Relaxed surfaces of CaBi4S7 (C2/m)

Miller indices refer to the conventional cell with roughly a = 13.3 Å, b = 4.0 Å, c = 11.9 Å, beta = 105.0°. A slab's termination, or an adsorbate's site, needn't be the most stable one. Unless it was free, the lattice is the bulk crystal's, which may come from another functional.

A (001) slab (4 Bi, 1 Ca and 7 S atoms), relaxed in r2SCAN+rVV10 with the first 3 atoms held:
12
Lattice="3.9946 0 0 -1.9973 6.6584 0 0 0 24.8928" pbc="T T F"
Bi 0 3.682 11.883
S 1.997 5.426 12.419
S 1.997 1.897 14.047
S 0 1.147 7.395
Bi 1.997 2.738 8.148
S 0 4.663 9.449
Ca 1.997 6.576 9.883
S 1.997 1.813 10.552
Bi 1.997 6.647 14.965
S 0 4.973 15.738
Bi 1.997 2.933 16.423
S 0 1.354 17.328

A (101) slab (12 Bi, 3 Ca and 21 S atoms), relaxed in r2SCAN+rVV10 with the first 12 atoms held:
36
Lattice="3.9946 0 0 0 20.2491 0 0 0 25.6289" pbc="T T F"
S 1.997 18.944 11.292
S 0 2.409 11.494
S 0 6.237 12.159
Bi 1.997 8.178 12.417
Bi 1.997 16.71 12.702
Ca 0 0 12.814
S 0 10.125 12.814
Bi 1.997 3.539 12.927
Bi 1.997 12.071 13.212
S 0 14.012 13.47
S 0 17.84 14.135
S 1.997 1.305 14.337
S 0 13.136 7.528
S 1.997 17.243 7.608
S 1.997 0.833 8.584
Ca 1.997 14.716 8.707
Bi 0 2.516 8.847
Bi 0 18.163 9.105
S 1.997 4.726 9.269
Bi 0 11.347 9.262
Bi 0 6.573 9.533
S 1.997 8.631 9.719
S 1.997 12.578 10.5
S 0 15.968 10.558
S 0 4.281 15.071
S 1.997 7.671 15.129
S 1.997 11.618 15.91
Bi 0 13.676 16.096
Bi 0 8.902 16.367
S 1.997 15.523 16.36
Bi 0 2.086 16.524
Bi 0 17.733 16.782
Ca 1.997 5.533 16.922
S 1.997 19.416 17.045
S 1.997 3.006 18.021
S 0 7.113 18.101

A (10-2) slab (32 Bi, 8 Ca and 56 S atoms), relaxed in r2SCAN+rVV10:
96
Lattice="7.9892 0 0 0 25.9691 0 0 0 26.8802" pbc="T T F"
Bi 0.004 2.529 7.902
Bi 2.17 5.812 8.077
S 3.987 16.466 8.462
S 7.982 16.472 8.464
S 1.988 19.984 8.498
S 5.992 19.967 8.504
S 3.992 23.508 8.738
S 7.97 23.554 8.763
S 5.966 8.441 9.028
S 1.858 1.255 9.061
S 0.076 4.769 9.195
S 1.97 8.259 9.197
Bi 4.024 10.262 9.186
Bi 7.897 10.264 9.178
S 6.115 1.624 9.287
S 3.826 4.596 9.331
S 1.976 12.325 9.609
S 5.967 12.252 9.622
Bi 3.992 18.66 9.743
Bi 7.982 18.658 9.746
Ca 1.991 15.209 9.806
Ca 5.983 15.242 9.822
Bi 1.962 22.325 10.045
Bi 6.005 22.337 10.071
Bi 3.985 25.662 10.522
Bi 0 25.918 10.532
Bi 2.219 3.979 11.744
S 7.968 10.122 11.747
Ca 5.948 7.924 11.751
S 3.977 10.122 11.753
S 4.01 14.135 11.773
S 7.95 14.131 11.769
S 1.997 17.354 11.793
S 5.994 17.397 11.78
Bi 6.144 3.721 11.905
S 2.071 24.582 11.949
Ca 1.99 8.005 11.961
S 3.986 21.101 11.965
S 0.001 21.171 11.975
S 5.865 24.526 11.985
S 4.037 2.049 12.184
Bi 1.964 12.229 12.204
S 7.978 6.109 12.343
Bi 5.977 12.278 12.272
S 0.107 2.02 12.367
S 3.943 6.065 12.379
Bi 2 19.882 13.365
Bi 5.986 19.875 13.358
Bi 0.006 16.243 13.522
Bi 3.992 16.236 13.515
S 6.003 4.04 14.537
S 2.049 4.084 14.502
S 5.885 8.129 14.513
Bi 0.015 23.84 14.608
S 1.955 8.1 14.697
Bi 4.028 23.889 14.676
Ca 4.002 2.144 14.92
S 3.921 11.536 14.931
S 0.127 11.592 14.895
S 5.991 14.947 14.905
S 2.006 15.017 14.915
Bi 7.837 6.428 14.975
S 2.015 0.027 15.127
S 6.013 0.027 15.133
Ca 0.044 2.225 15.129
Bi 3.773 6.17 15.137
S 7.987 18.721 15.101
S 3.995 18.764 15.087
S 1.982 21.983 15.108
S 6.031 21.987 15.111
Bi 5.992 10.2 16.348
Bi 2.007 10.456 16.358
Bi 4.03 13.793 16.835
Bi 7.976 13.781 16.809
Bi 2 17.458 17.137
Bi 5.999 17.46 17.134
Ca 0.009 20.876 17.058
Ca 4.001 20.909 17.074
S 4.016 23.793 17.271
S 0.025 23.866 17.258
S 2.166 5.553 17.549
S 7.866 8.525 17.593
S 4.022 1.89 17.683
S 5.916 5.38 17.686
Bi 1.968 25.856 17.694
Bi 6.084 25.854 17.702
S 4.134 8.894 17.819
S 0.026 1.708 17.852
S 2 12.61 18.142
S 6.011 12.564 18.117
S 4.003 16.134 18.383
S 0 16.151 18.376
S 5.999 19.646 18.417
S 2.005 19.652 18.419
Bi 3.822 4.337 18.803
Bi 5.988 7.62 18.978

A (20-3) slab (24 Bi, 6 Ca and 42 S atoms), relaxed in r2SCAN+rVV10 with the first 26 atoms held:
72
Lattice="7.9892 0 0 1.9973 20.2154 0 0 0 26.3836" pbc="T T F"
S 1.997 16.633 11.298
S 5.992 16.633 11.298
S 3.995 13.146 11.682
S 7.989 13.146 11.682
S 1.997 9.646 12.124
S 5.992 9.646 12.124
S 1.997 5.674 12.51
S 5.992 5.674 12.51
Bi 3.995 7.906 12.675
Bi 7.989 7.906 12.675
Bi 3.995 15.572 12.978
Bi 7.989 15.572 12.978
Ca 3.995 3.788 13.192
Ca 7.989 3.788 13.192
Bi 1.997 12.218 13.406
Bi 5.992 12.218 13.406
Bi 1.997 19.884 13.709
Bi 5.992 19.884 13.709
S 1.997 1.902 13.873
S 5.992 1.902 13.873
S 3.995 18.144 14.26
S 7.989 18.144 14.26
S 1.997 14.644 14.702
S 5.992 14.644 14.702
S 3.995 11.157 15.086
S 7.989 11.157 15.086
S 5.991 1.839 7.503
S 1.989 18.672 7.882
S 6 18.672 7.885
S 3.996 15.06 7.999
S 7.988 15.176 7.972
S 1.996 11.597 8.564
S 5.992 11.588 8.581
Bi 4.149 0.927 9.049
Bi 7.833 0.927 9.048
Bi 7.99 17.57 9.29
Bi 2.036 14.028 9.382
Bi 5.954 14.024 9.385
Bi 3.993 17.853 9.548
Bi 5.991 5.245 9.97
Bi 1.995 5.502 9.975
Ca 3.983 10.44 9.959
Ca 7.999 10.459 9.979
S 3.993 7.509 10.093
S 7.991 7.512 10.094
S 3.968 3.556 10.412
S 8.016 3.555 10.411
S 5.992 0.11 10.726
S 3.993 20.047 11.026
S 1.999 7.743 15.358
S 5.992 7.465 15.657
S 3.967 4.02 15.972
S 8.016 4.019 15.972
S 3.993 0.063 16.29
S 7.991 0.066 16.29
Bi 2 2.073 16.409
Bi 5.992 2.33 16.413
Ca 5.982 17.331 16.404
Ca 2.009 17.351 16.424
Bi 1.999 9.937 16.835
Bi 3.956 13.762 17.002
Bi 8.027 13.766 16.998
Bi 5.991 10.221 17.094
Bi 4.151 6.648 17.336
Bi 7.835 6.648 17.334
S 3.996 16.193 17.82
S 7.989 16.202 17.802
S 5.993 12.614 18.411
S 1.996 12.731 18.385
S 4.003 9.118 18.502
S 7.981 9.119 18.499
S 5.993 5.736 18.88
